Relaxed surfaces of V2MoTiO10 (P4/n)

Miller indices refer to the conventional cell with roughly a = 6.4 Å, c = 8.1 Å. A slab's termination, or an adsorbate's site, needn't be the most stable one. Unless it was free, the lattice is the bulk crystal's, which may come from another functional.

A (101) slab (4 Mo, 40 O, 4 Ti and 8 V atoms), relaxed in r2SCAN+rVV10 with the first 28 atoms held:
56
Lattice="6.4507 0 0 0 10.5556 0 0 0 25.8564" pbc="T T F"
O 1.573 0.135 5.752
O 1.575 3.389 6.181
O 6.339 5.125 7.07
O 3.351 4.959 7.229
V 1.585 4.503 7.298
O 4.711 7.28 7.344
Mo 1.663 0.443 7.391
O 3.206 1.367 7.712
V 4.838 5.758 7.753
O 0.061 1.149 7.922
O 1.867 9.433 8.208
O 1.625 6.527 8.477
Ti 4.816 1.553 8.686
O 1.456 3.527 8.771
Ti 1.605 7.884 9.407
O 4.825 2.985 9.518
O 5.005 5.691 9.535
O 6.169 8.441 9.466
O 4.574 0.169 9.963
O 3.442 8.064 10.083
V 1.638 3.631 10.5
Mo 4.855 9.026 10.454
O 2.965 4.657 10.827
V 4.833 4.776 11.046
O 1.901 2.084 11.066
O 0.209 4.286 11.141
O 1.202 7.054 11.21
O 1.576 9.965 11.195
O 5.249 8.842 12.147
O 6.242 1.056 12.216
O 4.876 5.931 12.163
V 1.619 0.566 12.311
O 4.549 3.259 12.29
O 3.487 0.685 12.529
V 4.813 1.712 12.856
Mo 1.596 6.868 12.902
O 3.01 7.829 13.274
O 1.877 5.169 13.389
O 1.626 2.354 13.841
O 1.447 10.204 13.82
O 0.283 7.452 13.891
Ti 4.848 8.011 13.948
O 4.998 1.817 14.585
Ti 1.635 3.787 14.67
O 4.828 9.371 14.876
O 4.584 6.466 15.153
O 6.39 4.193 15.432
O 3.245 3.975 15.643
V 1.616 10.139 15.602
Mo 4.788 4.899 15.966
O 1.745 8.617 16.01
O 3.103 0.384 16.124
V 4.869 0.839 16.057
O 0.114 0.215 16.285
O 4.88 1.952 17.175
O 4.879 5.201 17.605

A (101) slab (4 Mo, 40 O, 4 Ti and 8 V atoms), relaxed in HSE06+D4 with the first 28 atoms held:
56
Lattice="6.4507 0 0 0 10.5556 0 0 0 25.8564" pbc="T T F"
O 1.573 0.135 5.752
O 1.575 3.389 6.181
O 6.339 5.125 7.07
O 3.351 4.959 7.229
V 1.585 4.503 7.298
O 4.711 7.28 7.344
Mo 1.663 0.443 7.391
O 3.206 1.367 7.712
V 4.838 5.758 7.753
O 0.061 1.149 7.922
O 1.867 9.433 8.208
O 1.625 6.527 8.477
Ti 4.816 1.553 8.686
O 1.456 3.527 8.771
Ti 1.605 7.884 9.407
O 4.825 2.985 9.518
O 5.005 5.691 9.535
O 6.169 8.441 9.466
O 4.574 0.169 9.963
O 3.442 8.064 10.083
V 1.638 3.631 10.5
Mo 4.855 9.026 10.454
O 2.965 4.657 10.827
V 4.833 4.776 11.046
O 1.901 2.084 11.066
O 0.209 4.286 11.141
O 1.202 7.054 11.21
O 1.576 9.965 11.195
O 5.169 8.856 12.145
O 4.875 5.891 12.155
V 1.611 0.567 12.278
O 6.257 1.068 12.262
O 4.57 3.245 12.265
O 3.481 0.744 12.524
V 4.81 1.73 12.853
Mo 1.566 6.886 12.903
O 3.008 7.759 13.341
O 1.746 5.208 13.445
O 0.258 7.545 13.833
O 1.491 10.269 13.807
O 1.614 2.431 13.981
Ti 4.82 8.09 14.074
O 4.938 1.89 14.579
Ti 1.609 3.848 14.778
O 4.798 9.458 14.941
O 4.659 6.563 15.292
O 6.369 4.247 15.565
V 1.604 10.271 15.594
O 3.247 4.118 15.693
O 1.69 8.776 16.037
O 3.09 0.483 16.138
V 4.844 0.955 16.06
Mo 4.792 4.978 16.077
O 0.104 0.366 16.233
O 4.857 2.05 17.167
O 4.85 5.244 17.71
